Relaxed structures from a DFT study of Al(CH3)3 adsorbed on Ru(10-15)

They can include metastable forms and reference structures, such as a clean host or a free molecule. Learned potentials proposed many of the starting structures, and made any amorphous part.

A slab (AlC3H9Ru80), relaxed in rev-vdW-DF2 with the first 40 atoms held:
93
Lattice="12.5651 0 0 -1.1695 10.7792 0 0 0 25" pbc="T T F"
Ru 6.883 0.747 6
Ru 6.591 3.442 6
Ru 6.299 6.136 6
Ru 6.006 8.831 6
Ru 0.308 0.034 6.134
Ru 0.016 2.728 6.134
Ru -0.276 5.423 6.134
Ru -0.569 8.118 6.134
Ru 4.544 1.856 6.803
Ru 4.252 4.551 6.803
Ru 3.96 7.246 6.803
Ru 3.667 9.941 6.803
Ru 10.535 1.143 6.937
Ru 10.242 3.838 6.937
Ru 9.95 6.533 6.937
Ru 9.657 9.227 6.937
Ru 2.498 0.271 7.607
Ru 2.205 2.966 7.607
Ru 1.913 5.661 7.607
Ru 1.621 8.355 7.607
Ru 8.196 2.252 7.741
Ru 7.903 4.947 7.741
Ru 7.611 7.642 7.741
Ru 7.318 10.337 7.741
Ru 0.159 1.381 8.411
Ru -0.134 4.075 8.411
Ru -0.426 6.77 8.411
Ru -0.718 9.465 8.411
Ru 6.149 0.667 8.544
Ru 5.857 3.362 8.544
Ru 5.564 6.057 8.544
Ru 5.272 8.752 8.544
Ru 10.385 2.49 9.214
Ru 10.092 5.185 9.214
Ru 9.8 7.88 9.214
Ru 9.508 10.574 9.214
Ru 3.81 1.777 9.348
Ru 3.518 4.471 9.348
Ru 3.225 7.166 9.348
Ru 2.933 9.861 9.348
Ru 8.344 0.902 10.011
Ru 8.051 3.601 10.022
Ru 7.758 6.299 10.011
Ru 7.471 8.99 10.01
Ru 1.762 0.183 10.115
Ru 1.465 2.892 10.125
Ru 1.175 5.573 10.125
Ru 0.883 8.282 10.114
Ru 6.002 2.013 10.795
Ru 5.713 4.713 10.792
Ru 5.416 7.406 10.802
Ru 5.129 10.098 10.8
Ru 11.66 3.992 10.907
Ru 11.093 9.383 10.948
Ru 11.975 1.31 10.96
Ru 11.394 6.678 10.96
Ru 3.924 0.422 11.644
Ru 3.626 3.126 11.644
Ru 3.337 5.81 11.647
Ru 3.05 8.512 11.643
Ru 9.636 2.383 11.734
Ru 9.338 5.128 11.735
Ru 9.039 7.803 11.724
Ru 8.748 10.486 11.724
Ru 1.634 1.531 12.31
Ru 1.048 6.938 12.31
Ru 0.68 9.616 12.337
Ru 1.226 4.222 12.356
Ru 7.54 0.818 12.481
Ru 7.239 3.514 12.507
Ru 6.956 6.211 12.481
Ru 6.675 8.905 12.473
Ru 11.32 8.011 13.122
Ru 11.02 10.772 13.122
Ru 5.313 1.937 13.229
Ru 11.897 2.594 13.162
Ru 5.019 4.639 13.227
Ru 11.59 5.408 13.162
Ru 4.73 7.332 13.232
Ru 4.439 10.024 13.232
Al 9.594 3.765 13.962
C 11.798 1.385 14.938
C 11.233 6.566 14.938
H 12.211 0.311 15.062
H 11.403 7.704 15.062
H 10.798 1.352 15.39
H 10.248 6.384 15.39
H -0.069 1.954 15.578
H -0.529 6.162 15.58
C 9.037 3.697 15.859
H 8.555 2.732 16.078
H 8.305 4.492 16.07
H 9.896 3.822 16.536

A slab (AlC3H9Ru80), relaxed in rev-vdW-DF2 with the first 40 atoms held:
93
Lattice="12.5651 0 0 -1.1695 10.7792 0 0 0 25" pbc="T T F"
Ru 6.883 0.747 6
Ru 6.591 3.442 6
Ru 6.299 6.136 6
Ru 6.006 8.831 6
Ru 0.308 0.034 6.134
Ru 0.016 2.728 6.134
Ru -0.276 5.423 6.134
Ru -0.569 8.118 6.134
Ru 4.544 1.856 6.803
Ru 4.252 4.551 6.803
Ru 3.96 7.246 6.803
Ru 3.667 9.941 6.803
Ru 10.535 1.143 6.937
Ru 10.242 3.838 6.937
Ru 9.95 6.533 6.937
Ru 9.657 9.227 6.937
Ru 2.498 0.271 7.607
Ru 2.205 2.966 7.607
Ru 1.913 5.661 7.607
Ru 1.621 8.355 7.607
Ru 8.196 2.252 7.741
Ru 7.903 4.947 7.741
Ru 7.611 7.642 7.741
Ru 7.318 10.337 7.741
Ru 0.159 1.381 8.411
Ru -0.134 4.075 8.411
Ru -0.426 6.77 8.411
Ru -0.718 9.465 8.411
Ru 6.149 0.667 8.544
Ru 5.857 3.362 8.544
Ru 5.564 6.057 8.544
Ru 5.272 8.752 8.544
Ru 10.385 2.49 9.214
Ru 10.092 5.185 9.214
Ru 9.8 7.88 9.214
Ru 9.508 10.574 9.214
Ru 3.81 1.777 9.348
Ru 3.518 4.471 9.348
Ru 3.225 7.166 9.348
Ru 2.933 9.861 9.348
Ru 8.345 0.904 10.021
Ru 8.05 3.607 10.011
Ru 7.763 6.294 10.011
Ru 7.466 8.985 10.01
Ru 1.758 0.195 10.125
Ru 1.467 2.876 10.124
Ru 1.175 5.586 10.115
Ru 0.886 8.265 10.114
Ru 6.004 2.017 10.791
Ru 5.709 4.712 10.803
Ru 5.423 7.401 10.799
Ru 5.123 10.095 10.795
Ru 11.96 1.3 10.936
Ru 11.375 6.69 10.919
Ru 11.68 3.996 10.963
Ru 11.098 9.396 10.956
Ru 3.918 0.428 11.646
Ru 3.633 3.115 11.644
Ru 3.339 5.816 11.646
Ru 3.047 8.505 11.643
Ru 9.619 2.432 11.729
Ru 9.344 5.11 11.728
Ru 9.046 7.789 11.723
Ru 8.754 10.462 11.735
Ru 1.342 4.244 12.308
Ru 0.955 6.906 12.337
Ru 0.756 9.607 12.309
Ru 1.542 1.511 12.351
Ru 7.53 0.818 12.503
Ru 7.248 3.513 12.481
Ru 6.966 6.21 12.475
Ru 6.662 8.902 12.482
Ru 11.878 2.675 13.143
Ru 11.639 5.279 13.146
Ru 11.299 8.067 13.118
Ru 5.311 1.943 13.228
Ru 5.022 4.638 13.233
Ru 4.73 7.328 13.231
Ru 4.435 10.02 13.229
Ru 11.025 10.661 13.158
Al 9.876 1.074 13.953
C 10.924 9.441 14.936
C 11.632 4.162 14.95
H 11.892 3.045 15.086
H 11.331 8.367 15.068
H 10.64 4.279 15.416
H 9.922 9.417 15.388
H -0.151 4.659 15.546
H -0.941 10.012 15.57
C 9.367 1.04 15.864
H 8.83 0.109 16.101
H 8.694 1.882 16.085
H 10.248 1.114 16.52

A slab (AlC3H9Ru80), relaxed in rev-vdW-DF2 with the first 40 atoms held:
93
Lattice="12.5651 0 0 -1.1695 10.7792 0 0 0 25" pbc="T T F"
Ru 6.883 0.747 6
Ru 6.591 3.442 6
Ru 6.299 6.136 6
Ru 6.006 8.831 6
Ru 0.308 0.034 6.134
Ru 0.016 2.728 6.134
Ru -0.276 5.423 6.134
Ru -0.569 8.118 6.134
Ru 4.544 1.856 6.803
Ru 4.252 4.551 6.803
Ru 3.96 7.246 6.803
Ru 3.667 9.941 6.803
Ru 10.535 1.143 6.937
Ru 10.242 3.838 6.937
Ru 9.95 6.533 6.937
Ru 9.657 9.227 6.937
Ru 2.498 0.271 7.607
Ru 2.205 2.966 7.607
Ru 1.913 5.661 7.607
Ru 1.621 8.355 7.607
Ru 8.196 2.252 7.741
Ru 7.903 4.947 7.741
Ru 7.611 7.642 7.741
Ru 7.318 10.337 7.741
Ru 0.159 1.381 8.411
Ru -0.134 4.075 8.411
Ru -0.426 6.77 8.411
Ru -0.718 9.465 8.411
Ru 6.149 0.667 8.544
Ru 5.857 3.362 8.544
Ru 5.564 6.057 8.544
Ru 5.272 8.752 8.544
Ru 10.385 2.49 9.214
Ru 10.092 5.185 9.214
Ru 9.8 7.88 9.214
Ru 9.508 10.574 9.214
Ru 3.81 1.777 9.348
Ru 3.518 4.471 9.348
Ru 3.225 7.166 9.348
Ru 2.933 9.861 9.348
Ru 8.346 0.906 10.002
Ru 8.056 3.602 10.009
Ru 7.764 6.296 10.01
Ru 7.47 8.989 10.009
Ru 1.761 0.188 10.109
Ru 1.468 2.887 10.108
Ru 1.183 5.579 10.118
Ru 0.89 8.277 10.119
Ru 6 2.015 10.795
Ru 5.709 4.71 10.794
Ru 5.419 7.406 10.794
Ru 5.126 10.1 10.795
Ru 11.99 1.3 10.947
Ru 11.686 3.998 10.924
Ru 11.38 6.688 10.946
Ru 11.101 9.382 10.926
Ru 3.925 0.425 11.642
Ru 3.633 3.122 11.643
Ru 3.341 5.816 11.645
Ru 3.049 8.511 11.646
Ru 9.622 2.406 11.723
Ru 9.336 5.097 11.738
Ru 9.042 7.804 11.74
Ru 8.746 10.493 11.722
Ru 1.609 1.537 12.334
Ru 1.291 4.228 12.327
Ru 0.997 6.923 12.32
Ru 0.702 9.62 12.328
Ru 7.551 0.821 12.47
Ru 7.255 3.516 12.47
Ru 6.966 6.21 12.47
Ru 6.673 8.906 12.47
Ru 11.891 2.704 13.136
Ru 11.592 5.359 13.084
Ru 11.3 8.031 13.084
Ru 11.025 10.697 13.143
Ru 5.319 1.941 13.23
Ru 5.028 4.636 13.23
Ru 4.736 7.331 13.23
Ru 4.445 10.027 13.229
Al 0.662 1.448 14.849
H 9.572 10.455 15.249
H 10.451 2.625 15.319
C 11.502 2.954 15.269
C 10.674 10.449 15.292
H 11.549 4.051 15.408
H 11.034 9.432 15.525
H 12.092 0.247 16.212
H 2.741 0.781 16.161
H 2.543 2.545 16.177
H 11.982 2.576 16.201
C 2.002 1.59 16.273
H 1.589 1.534 17.293

A slab (AlC3H9Ru80), relaxed in rev-vdW-DF2 with the first 40 atoms held:
93
Lattice="12.5651 0 0 -1.1695 10.7792 0 0 0 25" pbc="T T F"
Ru 6.883 0.747 6
Ru 6.591 3.442 6
Ru 6.299 6.136 6
Ru 6.006 8.831 6
Ru 0.308 0.034 6.134
Ru 0.016 2.728 6.134
Ru -0.276 5.423 6.134
Ru -0.569 8.118 6.134
Ru 4.544 1.856 6.803
Ru 4.252 4.551 6.803
Ru 3.96 7.246 6.803
Ru 3.667 9.941 6.803
Ru 10.535 1.143 6.937
Ru 10.242 3.838 6.937
Ru 9.95 6.533 6.937
Ru 9.657 9.227 6.937
Ru 2.498 0.271 7.607
Ru 2.205 2.966 7.607
Ru 1.913 5.661 7.607
Ru 1.621 8.355 7.607
Ru 8.196 2.252 7.741
Ru 7.903 4.947 7.741
Ru 7.611 7.642 7.741
Ru 7.318 10.337 7.741
Ru 0.159 1.381 8.411
Ru -0.134 4.075 8.411
Ru -0.426 6.77 8.411
Ru -0.718 9.465 8.411
Ru 6.149 0.667 8.544
Ru 5.857 3.362 8.544
Ru 5.564 6.057 8.544
Ru 5.272 8.752 8.544
Ru 10.385 2.49 9.214
Ru 10.092 5.185 9.214
Ru 9.8 7.88 9.214
Ru 9.508 10.574 9.214
Ru 3.81 1.777 9.348
Ru 3.518 4.471 9.348
Ru 3.225 7.166 9.348
Ru 2.933 9.861 9.348
Ru 8.343 0.906 10.022
Ru 8.05 3.604 10.011
Ru 7.763 6.295 10.011
Ru 7.467 8.986 10.011
Ru 1.758 0.198 10.125
Ru 1.467 2.878 10.125
Ru 1.175 5.588 10.114
Ru 0.885 8.268 10.115
Ru 6.005 2.018 10.792
Ru 5.709 4.711 10.802
Ru 5.421 7.403 10.8
Ru 5.125 10.098 10.795
Ru 11.953 1.297 10.907
Ru 11.386 6.689 10.948
Ru 11.687 3.984 10.96
Ru 11.098 9.395 10.96
Ru 3.919 0.431 11.644
Ru 3.629 3.115 11.647
Ru 3.342 5.817 11.643
Ru 3.046 8.507 11.644
Ru 9.631 2.434 11.735
Ru 9.331 5.109 11.724
Ru 9.04 7.791 11.724
Ru 8.759 10.468 11.734
Ru 1.34 4.243 12.309
Ru 0.973 6.921 12.337
Ru 0.757 9.615 12.31
Ru 1.518 1.527 12.356
Ru 7.531 0.819 12.507
Ru 7.248 3.516 12.481
Ru 6.968 6.211 12.473
Ru 6.663 8.902 12.481
Ru 11.612 5.316 13.122
Ru 11.312 8.077 13.122
Ru 5.311 1.944 13.228
Ru 11.882 2.713 13.162
Ru 5.022 4.638 13.232
Ru 4.731 7.329 13.232
Ru 4.435 10.021 13.229
Ru 11.019 10.678 13.162
Al 9.886 1.07 13.962
C 11.527 3.872 14.938
C 10.92 9.469 14.938
H 11.697 5.01 15.062
H 11.332 8.395 15.062
H 10.542 3.689 15.39
H 9.919 9.436 15.39
H -0.235 3.468 15.579
H -0.948 10.037 15.579
C 9.329 1.006 15.859
H 8.845 0.042 16.079
H 8.598 1.802 16.068
H 10.188 1.13 16.536
